Relaxed structures from a DFT study of O on C's site at the C core of the basal 30° Shockley partial in SiC (P63mc)

They can include metastable forms and reference structures, such as a clean host or a free molecule. Learned potentials proposed many of the starting structures, and made any amorphous part.

The defect in the dipole's cell (C447OSi448, charge +1, net moment 1 μB), relaxed in r2SCAN:
896
Lattice="19.1785 -20.1684 -0.681 18.2296 20.1684 0.7312 0 0 12.3107" pbc="T T T"
Si 20.816 -2.202 0.129
C 15.361 -0.336 0.065
Si 11.822 0.258 0.094
C 17.271 -17.959 0.193
Si 20.837 -17.336 0.197
C 20.89 -15.446 0.25
C 20.896 -5.355 0.239
Si 19.105 -4.731 0.225
C 19.049 -2.836 0.152
C 24.431 -2.802 0.182
Si 15.483 -2.225 0.183
Si 26.208 -2.139 0.195
C 15.553 -15.436 0.285
Si 19.114 -14.812 0.26
C 19.142 -12.916 0.29
C 24.503 -12.932 0.315
Si 15.585 -12.29 0.323
Si 20.926 -12.292 0.291
C 15.591 -10.403 0.322
C 20.932 -10.401 0.301
Si 17.369 -9.774 0.3
Si 22.714 -9.764 0.323
C 17.359 -7.88 0.282
C 22.706 -7.863 0.316
Si 15.581 -7.262 0.297
Si 20.918 -7.246 0.282
C 15.557 -5.375 0.267
Si 13.779 -4.756 0.308
Si 24.473 -4.698 0.276
C 13.725 -2.86 0.264
C 13.806 -12.904 0.363
C 10.257 -10.389 0.426
C 26.288 -10.407 0.384
Si 12.036 -9.774 0.374
C 12.032 -7.887 0.355
Si 10.254 -7.282 0.415
Si 26.285 -7.213 0.391
C 10.251 -5.396 0.425
C 26.28 -5.301 0.357
Si 10.235 -2.351 0.444
O 10.221 -0.531 0.425
Si 28.07 -9.77 0.451
C 28.066 -7.858 0.476
Si 8.479 -4.785 0.507
Si 29.895 -4.701 0.543
C 31.673 -5.353 0.597
C 8.488 -2.882 0.562
C 29.94 -2.803 0.603
C 3.227 -2.845 0.669
Si 5.004 -2.224 0.655
Si 31.753 -2.193 0.69
C 5.102 -0.329 0.748
Si 8.614 0.253 0.725
C 31.88 -0.299 0.837
Si 3.337 0.31 0.776
Si 35.422 0.319 0.839
Si 30.142 0.342 0.91
C 3.433 2.199 0.876
Si 7.042 2.785 0.947
C 8.859 2.09 1.004
C 30.202 2.241 1.025
Si 33.74 2.843 0.961
C 7.095 4.676 1
Si 5.302 5.335 0.967
Si 7.111 7.859 1.042
Si 28.48 2.97 1.141
Si 10.695 5.293 1.124
Si 32.018 5.373 1.069
C 10.688 7.205 1.124
C 28.49 4.826 1.162
Si 26.71 5.419 1.239
C 26.708 7.298 1.231
Si 12.471 7.85 1.204
Si 28.488 7.903 1.172
C 12.464 9.749 1.215
Si 24.926 10.398 1.227
C 24.93 12.282 1.224
Si 12.472 12.921 1.248
C 24.997 2.251 1.314
C 12.491 4.669 1.251
C 23.181 4.751 1.32
Si 16.077 5.346 1.323
Si 21.404 5.371 1.34
C 16.051 7.241 1.28
C 21.384 7.263 1.308
Si 17.828 7.874 1.302
Si 23.154 7.895 1.283
C 17.817 9.762 1.291
C 23.15 9.776 1.266
Si 14.248 10.387 1.261
Si 19.596 10.396 1.292
C 14.253 12.287 1.282
C 19.603 12.29 1.3
Si 17.827 12.912 1.309
Si 23.158 12.907 1.27
C 17.853 14.803 1.341
C 23.177 14.793 1.302
Si 16.081 15.436 1.34
Si 21.41 15.429 1.339
Si 25.072 0.351 1.435
C 14.33 2.181 1.417
C 19.701 2.213 1.423
Si 12.515 2.776 1.359
Si 17.915 2.834 1.421
Si 23.222 2.863 1.369
C 17.863 4.722 1.354
C 16.134 17.332 1.401
Si 17.923 17.962 1.419
C 23.34 -0.299 1.522
Si 19.801 0.318 1.526
C 18.006 19.857 1.498
C 18.047 -0.325 1.561
Si 14.454 0.292 1.592
C 19.934 -17.962 1.722
Si 18.167 -17.331 1.74
C 16.387 -2.849 1.721
C 21.728 -2.825 1.69
Si 18.148 -2.213 1.677
Si 23.5 -2.183 1.686
C 12.659 -0.365 1.681
C 18.217 -15.442 1.793
Si 16.447 -14.808 1.823
Si 21.791 -14.816 1.799
C 21.819 -12.918 1.828
Si 18.252 -12.292 1.833
C 18.26 -10.404 1.838
Si 20.039 -9.77 1.837
C 14.696 -7.884 1.845
C 20.03 -7.874 1.822
Si 18.248 -7.256 1.814
C 18.224 -5.367 1.776
C 23.581 -5.336 1.817
Si 16.441 -4.743 1.787
Si 21.782 -4.72 1.772
C 27.206 -2.723 1.815
Si 12.841 -2.25 1.811
C 16.471 -12.914 1.853
Si 12.924 -12.277 1.912
Si 23.606 -12.295 1.851
C 12.927 -10.398 1.904
C 23.61 -10.399 1.868
Si 14.703 -9.775 1.865
Si 25.393 -9.761 1.913
C 25.387 -7.85 1.919
Si 12.917 -7.274 1.883
Si 23.597 -7.232 1.859
C 12.899 -5.386 1.867
Si 27.191 -4.656 1.903
Si 9.364 -9.776 1.973
C 9.363 -7.895 1.959
Si 7.588 -7.279 2.023
Si 28.965 -7.225 2.033
C 7.597 -5.396 2.049
Si 11.123 -4.781 1.96
C 11.084 -2.861 1.984
C 28.975 -5.32 2.05
Si 5.833 -4.755 2.111
Si 29.051 -2.161 2.143
Si 32.581 -4.724 2.16
C 5.869 -2.86 2.175
C 32.633 -2.827 2.228
Si 7.642 -2.263 2.151
Si 2.349 -2.211 2.219
Si 34.432 -2.203 2.267
C 7.789 -0.371 2.252
C 2.429 -0.316 2.294
Si 0.67 0.317 2.317
Si 5.999 0.29 2.305
Si 27.634 0.548 2.347
C 34.522 -0.308 2.366
Si 32.763 0.327 2.402
Si 4.339 2.822 2.436
C 29.274 -0.295 2.454
C 6.122 2.174 2.454
C 32.846 2.218 2.496
C 4.394 4.712 2.49
Si 9.786 2.729 2.639
Si 31.092 2.859 2.566
C 9.791 4.64 2.628
C 31.125 4.749 2.614
Si 8 5.308 2.564
C 8.008 7.218 2.585
C 27.619 2.367 2.704
Si 29.37 5.416 2.693
C 29.377 7.295 2.702
Si 9.792 7.848 2.653
C 9.787 9.752 2.679
Si 11.569 10.391 2.744
Si 25.851 2.916 2.823
C 25.827 4.79 2.796
Si 13.395 5.324 2.794
Si 24.054 5.395 2.843
C 13.373 7.224 2.756
C 18.72 7.252 2.847
C 24.043 7.281 2.82
Si 15.154 7.863 2.807
Si 20.493 7.882 2.844
Si 25.818 7.902 2.776
C 15.143 9.755 2.805
C 20.486 9.769 2.829
C 25.815 9.778 2.758
Si 16.925 10.392 2.828
Si 22.262 10.4 2.809
C 11.569 12.297 2.772
C 16.932 12.288 2.843
C 22.268 12.29 2.812
Si 15.152 12.913 2.83
Si 20.494 12.912 2.84
C 11.605 2.126 2.897
C 22.354 2.228 2.927
Si 15.239 2.822 2.944
Si 20.576 2.845 2.948
C 15.189 4.709 2.862
C 20.526 4.734 2.89
Si 18.746 5.359 2.886
C 15.178 14.805 2.863
C 20.518 14.8 2.872
Si 18.749 15.434 2.889
C 18.798 17.328 2.947
C 26.052 -0.249 2.988
Si 22.444 0.333 3.041
C 17.035 2.203 2.969
C 15.403 -0.339 3.118
C 20.696 -0.314 3.084
Si 17.151 0.308 3.079
C 19.048 -2.836 3.231
Si 20.814 -2.201 3.207
C 17.271 -17.959 3.269
Si 20.834 -17.333 3.274
C 20.888 -15.444 3.328
Si 19.113 -14.811 3.337
C 15.566 -5.381 3.343
C 20.895 -5.356 3.318
Si 19.105 -4.732 3.303
C 13.75 -2.875 3.328
C 24.446 -2.789 3.259
Si 15.498 -2.228 3.252
Si 26.235 -2.119 3.279
Si 11.789 0.247 3.293
C 15.554 -15.436 3.362
C 13.807 -12.905 3.44
C 19.141 -12.916 3.368
C 24.5 -12.925 3.392
Si 15.586 -12.292 3.4
Si 20.925 -12.291 3.368
C 15.593 -10.407 3.398
C 20.932 -10.4 3.379
Si 17.37 -9.776 3.378
Si 22.714 -9.765 3.4
C 12.034 -7.897 3.432
C 17.363 -7.883 3.358
C 22.705 -7.865 3.394
Si 15.586 -7.267 3.374
Si 20.918 -7.247 3.36
C 26.282 -5.301 3.433
Si 13.79 -4.768 3.383
Si 24.479 -4.691 3.353
C 10.256 -10.391 3.504
C 26.288 -10.406 3.462
Si 12.037 -9.78 3.451
Si 28.07 -9.769 3.528
Si 10.253 -7.297 3.488
Si 26.285 -7.213 3.468
C 10.247 -5.425 3.497
C 28.067 -7.858 3.553
Si 8.476 -4.798 3.592
Si 29.893 -4.702 3.626
Si 10.227 -2.326 3.617
C 31.672 -5.353 3.675
C 8.474 -2.922 3.658
C 3.218 -2.847 3.743
C 29.936 -2.805 3.693
Si 4.991 -2.225 3.732
Si 31.749 -2.189 3.775
C 5.072 -0.33 3.81
Si 3.321 0.311 3.844
C 31.861 -0.295 3.933
Si 8.589 0.264 3.879
Si 35.424 0.319 3.916
Si 30.102 0.35 4.005
C 3.427 2.2 3.953
Si 7.032 2.805 4.032
Si 33.74 2.844 4.038
Si 5.298 5.344 4.046
C 8.81 2.136 4.096
C 30.205 2.239 4.109
C 7.082 4.693 4.079
Si 32.018 5.372 4.146
Si 7.11 7.86 4.119
C 10.216 -0.513 4.161
Si 28.474 2.926 4.228
C 28.486 4.802 4.244
Si 10.701 5.297 4.199
C 10.69 7.208 4.2
Si 28.487 7.903 4.249
C 12.503 4.684 4.325
Si 26.712 5.413 4.318
C 26.709 7.293 4.308
Si 12.473 7.851 4.28
C 12.465 9.75 4.292
C 23.149 9.775 4.343
Si 14.249 10.388 4.338
Si 24.926 10.397 4.304
C 24.929 12.282 4.3
Si 12.472 12.921 4.325
Si 23.157 12.905 4.347
C 24.996 2.26 4.388
Si 12.543 2.795 4.422
Si 23.223 2.864 4.444
C 17.863 4.722 4.432
C 23.18 4.752 4.397
Si 16.077 5.347 4.4
Si 21.404 5.371 4.417
C 16.051 7.242 4.358
C 21.383 7.263 4.385
Si 17.828 7.874 4.38
Si 23.153 7.894 4.36
C 17.818 9.762 4.369
Si 19.596 10.396 4.37
C 14.253 12.288 4.359
C 19.604 12.29 4.378
Si 17.827 12.912 4.387
C 17.853 14.802 4.419
C 23.173 14.79 4.378
Si 16.081 15.436 4.417
Si 21.407 15.428 4.416
Si 25.111 0.368 4.496
C 14.359 2.187 4.488
C 19.703 2.213 4.502
Si 17.917 2.834 4.499
C 16.134 17.331 4.478
Si 17.922 17.961 4.497
C 18.046 -0.323 4.644
C 23.359 -0.29 4.584
Si 14.544 0.295 4.649
Si 19.8 0.318 4.607
C 18.006 19.857 4.575
C 12.853 -0.375 4.727
C 19.933 -17.962 4.8
Si 18.166 -17.331 4.818
Si 21.783 -4.718 4.849
C 16.389 -2.848 4.802
C 21.731 -2.821 4.766
Si 18.148 -2.212 4.757
Si 23.504 -2.175 4.759
C 18.216 -15.442 4.872
Si 16.446 -14.808 4.902
Si 21.788 -14.812 4.877
C 16.471 -12.914 4.932
C 21.817 -12.915 4.906
Si 18.252 -12.292 4.912
Si 23.605 -12.294 4.929
C 18.26 -10.404 4.916
C 23.61 -10.398 4.947
Si 14.709 -9.782 4.943
Si 20.039 -9.77 4.915
C 14.707 -7.898 4.922
C 20.03 -7.874 4.901
Si 18.248 -7.257 4.892
Si 23.597 -7.232 4.936
C 12.931 -5.426 4.941
C 18.225 -5.367 4.855
C 23.582 -5.336 4.892
Si 16.442 -4.743 4.866
C 27.197 -2.733 4.896
Si 12.88 -2.27 4.874
Si 12.925 -12.278 4.99
C 12.929 -10.4 4.983
Si 25.393 -9.761 4.991
C 9.363 -7.898 5.04
C 25.388 -7.849 4.996
Si 12.933 -7.295 4.959
Si 11.158 -4.85 5.019
Si 27.188 -4.659 4.981
C 11.173 -3.018 5.02
Si 9.364 -9.778 5.052
Si 7.587 -7.284 5.103
Si 28.965 -7.227 5.111
C 7.59 -5.409 5.13
C 28.973 -5.324 5.129
Si 5.827 -4.76 5.188
Si 32.583 -4.726 5.237
Si 7.6 -2.255 5.213
Si 29.022 -2.15 5.222
C 5.843 -2.872 5.251
C 32.638 -2.83 5.304
Si 2.349 -2.211 5.299
Si 34.435 -2.203 5.344
C 7.613 -0.361 5.319
C 2.433 -0.315 5.376
C 34.53 -0.308 5.442
Si 0.671 0.316 5.397
Si 5.925 0.302 5.383
C 29.162 -0.264 5.515
Si 32.775 0.329 5.472
C 6.1 2.186 5.532
Si 4.33 2.832 5.514
C 32.85 2.219 5.573
Si 31.097 2.861 5.64
C 4.388 4.719 5.568
Si 8.003 5.311 5.639
Si 9.803 2.74 5.693
C 9.798 4.65 5.704
C 31.127 4.75 5.691
C 8.008 7.22 5.663
Si 9.792 7.849 5.73
C 27.59 2.371 5.777
Si 29.372 5.419 5.763
C 13.374 7.229 5.835
C 29.377 7.296 5.777
C 9.787 9.753 5.756
C 25.815 9.777 5.836
Si 11.57 10.391 5.822
C 11.569 12.297 5.849
C 10.252 -0.523 5.913
C 11.643 2.151 5.946
Si 25.836 2.927 5.898
C 15.19 4.712 5.942
C 25.821 4.796 5.876
Si 13.397 5.33 5.874
Si 24.05 5.398 5.921
C 18.72 7.252 5.926
C 24.041 7.282 5.897
Si 15.154 7.865 5.886
Si 20.493 7.882 5.922
Si 25.817 7.901 5.853
C 15.144 9.756 5.883
C 20.486 9.768 5.907
Si 16.926 10.392 5.906
Si 22.262 10.399 5.887
C 16.932 12.288 5.92
C 22.268 12.289 5.89
Si 15.153 12.913 5.908
Si 20.495 12.912 5.918
C 15.18 14.804 5.94
C 25.946 -0.286 6.045
C 22.357 2.228 6.005
Si 15.244 2.825 6.021
Si 20.577 2.845 6.027
C 20.526 4.733 5.968
Si 18.745 5.358 5.964
C 20.518 14.8 5.95
Si 18.749 15.434 5.968
C 18.797 17.328 6.026
Si 22.455 0.334 6.112
Si 27.589 0.552 6.14
C 17.039 2.204 6.05
C 15.415 -0.335 6.219
C 20.702 -0.313 6.163
Si 11.884 0.263 6.174
Si 17.157 0.31 6.173
C 17.271 -17.959 6.349
C 19.049 -2.835 6.311
C 24.43 -2.801 6.338
Si 15.502 -2.223 6.337
Si 20.816 -2.201 6.286
Si 20.833 -17.333 6.353
C 15.553 -15.436 6.441
C 20.887 -15.443 6.406
Si 19.112 -14.81 6.416
C 19.141 -12.915 6.446
Si 20.925 -12.291 6.447
C 17.364 -7.883 6.438
Si 20.919 -7.246 6.438
C 15.568 -5.381 6.422
C 20.896 -5.355 6.395
Si 19.106 -4.731 6.382
Si 24.472 -4.698 6.432
C 13.756 -2.874 6.415
Si 26.208 -2.139 6.351
C 13.806 -12.905 6.519
C 24.502 -12.928 6.47
Si 15.585 -12.292 6.48
C 15.593 -10.407 6.479
C 20.932 -10.4 6.458
C 26.288 -10.405 6.539
Si 12.037 -9.78 6.53
Si 17.37 -9.776 6.456
Si 22.714 -9.764 6.478
C 12.034 -7.898 6.51
C 22.706 -7.863 6.472
Si 15.587 -7.267 6.451
Si 26.284 -7.213 6.547
C 26.28 -5.301 6.513
Si 13.791 -4.767 6.459
Si 10.259 -2.333 6.491
C 10.256 -10.392 6.583
Si 28.071 -9.769 6.606
C 28.066 -7.858 6.632
Si 10.253 -7.298 6.57
C 10.249 -5.429 6.571
Si 8.481 -4.792 6.654
Si 29.895 -4.7 6.698
C 8.491 -2.91 6.698
C 31.673 -5.353 6.752
C 3.217 -2.847 6.825
C 29.94 -2.803 6.759
Si 4.99 -2.224 6.811
Si 31.754 -2.194 6.846
Si 8.671 0.241 6.767
C 5.063 -0.329 6.911
Si 3.318 0.312 6.937
C 31.881 -0.299 6.993
Si 35.422 0.319 6.996
C 3.424 2.202 7.033
Si 30.142 0.342 7.065
C 8.851 2.11 7.15
Si 7.05 2.788 7.097
Si 33.74 2.843 7.117
Si 5.302 5.338 7.121
C 30.202 2.241 7.18
C 7.091 4.683 7.153
Si 32.017 5.372 7.225
Si 7.111 7.861 7.196
Si 28.48 2.97 7.296
C 28.49 4.826 7.318
Si 10.7 5.301 7.276
C 10.69 7.211 7.279
Si 28.487 7.902 7.328
C 12.501 4.69 7.405
Si 26.71 5.418 7.395
C 16.05 7.243 7.437
C 26.708 7.296 7.387
Si 12.473 7.852 7.36
Si 23.153 7.894 7.439
C 12.465 9.751 7.371
C 17.817 9.763 7.447
C 23.149 9.775 7.421
Si 14.249 10.388 7.416
Si 19.596 10.396 7.448
Si 24.926 10.395 7.383
C 14.253 12.288 7.437
C 24.929 12.278 7.38
Si 12.472 12.921 7.403
Si 23.157 12.904 7.427
C 24.996 2.251 7.469
Si 12.539 2.801 7.487
Si 23.222 2.863 7.525
C 17.863 4.723 7.512
C 23.181 4.751 7.476
Si 16.076 5.348 7.48
Si 21.403 5.37 7.496
C 21.383 7.262 7.463
Si 17.827 7.874 7.458
C 19.604 12.29 7.456
Si 17.827 12.913 7.465
C 17.853 14.802 7.497
C 23.173 14.788 7.459
Si 16.081 15.436 7.495
Si 21.408 15.427 7.495
Si 25.072 0.351 7.591
C 14.349 2.19 7.564
C 19.702 2.213 7.581
Si 17.916 2.835 7.579
C 16.134 17.332 7.558
Si 17.923 17.961 7.576
C 18.049 -0.323 7.73
C 23.34 -0.299 7.679
Si 14.486 0.298 7.72
Si 19.802 0.319 7.689
C 18.006 19.857 7.657
C 21.728 -2.824 7.847
Si 18.148 -2.212 7.839
Si 23.5 -2.183 7.842
C 12.735 -0.358 7.776
C 19.934 -17.962 7.879
Si 18.167 -17.331 7.896
C 18.217 -15.442 7.95
C 18.224 -5.366 7.933
Si 16.441 -4.742 7.945
Si 21.782 -4.72 7.928
C 16.388 -2.846 7.885
Si 12.845 -2.245 7.936
Si 16.447 -14.808 7.98
Si 21.791 -14.816 7.953
C 16.471 -12.914 8.01
C 21.819 -12.918 7.984
Si 18.252 -12.292 7.99
Si 23.606 -12.295 8.006
C 18.26 -10.404 7.995
C 23.61 -10.399 8.024
Si 14.705 -9.776 8.021
Si 20.039 -9.77 7.993
C 14.698 -7.887 8
C 20.03 -7.874 7.979
Si 12.921 -7.277 8.035
Si 18.248 -7.255 7.97
Si 23.597 -7.232 8.015
C 12.907 -5.394 8.016
C 23.581 -5.336 7.973
C 27.206 -2.723 7.97
Si 12.924 -12.278 8.069
C 12.928 -10.398 8.062
Si 9.365 -9.775 8.132
Si 25.393 -9.761 8.069
C 9.364 -7.895 8.121
C 25.387 -7.85 8.075
Si 11.131 -4.787 8.079
Si 27.191 -4.656 8.058
C 11.103 -2.893 8.066
Si 7.589 -7.28 8.179
Si 28.965 -7.225 8.189
C 7.597 -5.403 8.202
C 28.975 -5.32 8.206
Si 5.835 -4.755 8.262
Si 32.581 -4.724 8.315
C 5.871 -2.862 8.321
Si 7.649 -2.26 8.269
Si 29.051 -2.161 8.299
C 7.783 -0.368 8.349
C 32.633 -2.827 8.384
Si 2.35 -2.211 8.378
Si 34.432 -2.203 8.424
Si 6.008 0.291 8.435
C 2.43 -0.316 8.461
C 34.522 -0.308 8.523
Si 0.672 0.316 8.479
Si 27.635 0.548 8.502
C 29.274 -0.295 8.609
Si 32.763 0.327 8.558
C 6.125 2.176 8.604
Si 4.342 2.822 8.587
C 4.395 4.712 8.644
C 32.846 2.218 8.652
Si 31.092 2.859 8.721
Si 8.001 5.311 8.714
C 8.008 7.22 8.74
Si 9.791 2.735 8.762
C 9.793 4.647 8.779
C 31.125 4.749 8.77
Si 29.37 5.416 8.849
Si 9.792 7.849 8.808
C 9.787 9.752 8.835
C 27.619 2.367 8.859
C 13.373 7.225 8.916
C 29.377 7.295 8.859
Si 25.818 7.902 8.932
C 25.816 9.778 8.915
Si 11.569 10.391 8.9
C 11.569 12.297 8.927
C 11.626 2.159 9.019
Si 25.851 2.916 8.979
C 15.186 4.709 9.022
C 20.525 4.734 9.047
C 25.827 4.79 8.952
Si 13.393 5.325 8.954
Si 18.745 5.359 9.043
Si 24.054 5.395 8.999
C 18.72 7.252 9.004
C 24.043 7.281 8.975
Si 15.153 7.863 8.965
Si 20.493 7.882 9
C 15.143 9.755 8.961
C 20.486 9.768 8.985
Si 16.925 10.392 8.984
Si 22.262 10.4 8.965
C 16.932 12.288 8.998
C 22.268 12.289 8.969
Si 15.152 12.913 8.986
Si 20.495 12.912 8.996
C 15.178 14.805 9.019
C 20.518 14.8 9.029
Si 18.749 15.433 9.046
C 26.053 -0.249 9.144
C 17.029 2.202 9.129
C 22.353 2.228 9.084
Si 15.234 2.821 9.1
Si 20.575 2.846 9.105
C 18.799 17.328 9.105
C 20.695 -0.313 9.245
Si 17.135 0.309 9.247
Si 22.444 0.333 9.199
C 15.372 -0.334 9.291
Si 11.823 0.286 9.266
C 17.272 -17.959 9.426
Si 20.839 -17.336 9.429
C 19.047 -2.836 9.391
C 24.447 -2.789 9.414
Si 15.484 -2.224 9.411
Si 20.814 -2.201 9.366
Si 26.236 -2.119 9.434
C 15.554 -15.436 9.518
C 20.891 -15.446 9.483
Si 19.114 -14.812 9.493
C 19.142 -12.916 9.524
C 24.5 -12.927 9.547
Si 20.926 -12.292 9.524
C 20.932 -10.401 9.535
Si 17.369 -9.774 9.534
C 17.36 -7.88 9.515
C 22.705 -7.865 9.55
Si 15.581 -7.262 9.529
Si 20.918 -7.246 9.516
C 15.558 -5.374 9.499
C 20.895 -5.355 9.474
Si 13.779 -4.756 9.534
Si 19.104 -4.731 9.461
Si 24.479 -4.691 9.509
C 13.727 -2.86 9.486
C 13.807 -12.904 9.597
Si 15.585 -12.29 9.557
C 15.592 -10.404 9.556
C 26.288 -10.406 9.617
Si 12.037 -9.774 9.607
Si 22.714 -9.765 9.556
C 12.033 -7.888 9.587
Si 10.256 -7.28 9.644
Si 26.285 -7.213 9.623
C 10.253 -5.396 9.648
C 26.282 -5.301 9.589
Si 10.23 -2.326 9.639
C 10.236 -0.502 9.615
C 10.257 -10.388 9.661
Si 28.07 -9.77 9.683
C 28.067 -7.858 9.709
Si 8.475 -4.79 9.735
C 31.672 -5.353 9.83
Si 29.893 -4.702 9.781
C 8.479 -2.915 9.789
C 29.936 -2.805 9.848
C 3.229 -2.844 9.9
Si 5.008 -2.225 9.881
Si 31.748 -2.189 9.93
C 5.113 -0.33 9.97
Si 3.343 0.309 10.004
Si 8.64 0.277 9.956
C 31.861 -0.295 10.089
Si 35.424 0.319 10.073
C 3.435 2.198 10.108
Si 30.102 0.35 10.16
C 8.83 2.139 10.237
Si 7.042 2.803 10.176
Si 33.74 2.844 10.194
C 7.086 4.691 10.231
Si 5.3 5.341 10.198
C 30.205 2.239 10.264
Si 32.019 5.372 10.302
Si 7.11 7.86 10.273
Si 28.474 2.926 10.383
C 28.486 4.802 10.399
Si 10.696 5.295 10.352
C 10.688 7.206 10.357
Si 12.471 7.85 10.438
Si 28.487 7.905 10.405
C 12.464 9.749 10.448
C 24.997 2.26 10.543
C 12.493 4.675 10.489
Si 26.712 5.413 10.473
C 16.05 7.241 10.515
C 21.384 7.263 10.541
C 26.71 7.295 10.464
Si 17.827 7.873 10.536
Si 23.154 7.895 10.516
C 17.817 9.762 10.525
C 23.15 9.776 10.499
Si 14.248 10.387 10.494
Si 19.596 10.396 10.525
Si 24.927 10.399 10.461
C 14.253 12.288 10.515
C 19.603 12.29 10.534
C 24.931 12.284 10.458
Si 12.472 12.921 10.481
Si 17.827 12.912 10.542
Si 23.159 12.907 10.503
C 23.178 14.793 10.534
C 14.335 2.185 10.647
Si 12.523 2.783 10.569
Si 23.223 2.864 10.6
C 17.861 4.722 10.589
C 23.181 4.752 10.553
Si 16.075 5.346 10.558
Si 21.404 5.371 10.573
C 17.854 14.802 10.575
Si 16.081 15.436 10.573
Si 21.411 15.429 10.571
C 16.135 17.331 10.635
C 23.361 -0.291 10.739
Si 25.112 0.368 10.651
C 19.698 2.213 10.659
Si 17.911 2.833 10.657
Si 17.923 17.961 10.654
C 18.007 19.857 10.734
C 18.032 -0.324 10.805
Si 14.471 0.297 10.813
Si 19.792 0.318 10.765
C 21.732 -2.822 10.922
Si 18.14 -2.212 10.915
Si 23.505 -2.176 10.914
C 12.706 -0.363 10.892
C 19.937 -17.963 10.955
Si 18.169 -17.332 10.973
C 18.217 -15.443 11.027
Si 21.792 -14.816 11.032
Si 18.245 -7.255 11.047
C 18.219 -5.365 11.011
C 23.582 -5.337 11.047
Si 16.435 -4.74 11.022
Si 21.784 -4.718 11.004
C 16.376 -2.844 10.96
Si 12.848 -2.25 11.027
Si 16.447 -14.808 11.057
C 16.471 -12.914 11.087
C 21.82 -12.918 11.062
Si 12.924 -12.276 11.145
Si 18.252 -12.292 11.067
Si 23.607 -12.296 11.085
C 12.927 -10.395 11.139
C 18.259 -10.403 11.072
C 23.61 -10.4 11.102
Si 14.704 -9.774 11.098
Si 20.038 -9.77 11.07
Si 25.394 -9.761 11.146
C 14.697 -7.884 11.078
C 20.028 -7.874 11.056
Si 12.92 -7.273 11.114
Si 23.598 -7.232 11.091
C 12.905 -5.388 11.097
Si 27.188 -4.659 11.136
C 27.197 -2.733 11.051
Si 9.366 -9.77 11.208
C 9.367 -7.885 11.196
C 25.388 -7.85 11.152
Si 11.131 -4.789 11.179
C 11.103 -2.892 11.194
Si 7.589 -7.277 11.259
Si 28.965 -7.227 11.267
C 7.597 -5.396 11.286
C 28.973 -5.324 11.284
Si 5.833 -4.755 11.343
Si 32.583 -4.726 11.392
C 5.867 -2.862 11.405
Si 7.633 -2.256 11.352
Si 29.022 -2.15 11.378
C 32.638 -2.83 11.459
Si 2.357 -2.211 11.453
Si 34.434 -2.203 11.5
C 7.749 -0.36 11.483
C 2.446 -0.316 11.531
Si 5.99 0.295 11.533
C 34.529 -0.308 11.597
Si 0.678 0.315 11.552
Si 32.774 0.329 11.627
C 29.162 -0.264 11.671
C 6.121 2.178 11.684
C 32.849 2.219 11.729
Si 4.34 2.824 11.667
C 4.395 4.713 11.722
Si 9.779 2.741 11.84
Si 31.096 2.861 11.795
C 31.127 4.75 11.846
Si 7.999 5.309 11.792
C 8.007 7.217 11.819
C 27.59 2.371 11.933
C 9.791 4.643 11.861
Si 29.372 5.419 11.918
C 29.378 7.297 11.932
Si 9.791 7.847 11.886
C 9.787 9.751 11.912
C 25.821 4.797 12.031
Si 13.391 5.321 12.032
C 13.372 7.222 11.993
Si 15.153 7.862 12.042
Si 25.818 7.903 12.008
C 15.142 9.754 12.039
C 25.817 9.781 11.991
Si 11.569 10.39 11.978
Si 22.262 10.401 12.043
C 11.569 12.297 12.005
C 22.269 12.291 12.045
C 11.59 2.109 12.115
Si 25.837 2.927 12.053
C 15.184 4.706 12.099
C 20.527 4.733 12.123
Si 18.746 5.358 12.119
Si 24.051 5.399 12.076
C 18.721 7.252 12.081
C 24.042 7.284 12.053
Si 20.494 7.882 12.077
C 20.486 9.769 12.062
Si 16.925 10.391 12.061
C 16.931 12.288 12.076
Si 15.152 12.912 12.064
Si 20.495 12.913 12.073
C 15.179 14.804 12.096
C 20.52 14.801 12.106
Si 18.75 15.434 12.123
C 25.947 -0.286 12.2
C 17.024 2.202 12.207
C 22.357 2.228 12.16
Si 15.228 2.819 12.181
Si 20.577 2.845 12.181
C 18.802 17.329 12.182
C 20.703 -0.314 12.315
Si 17.129 0.308 12.327
Si 22.455 0.333 12.265
Si 27.589 0.552 12.295
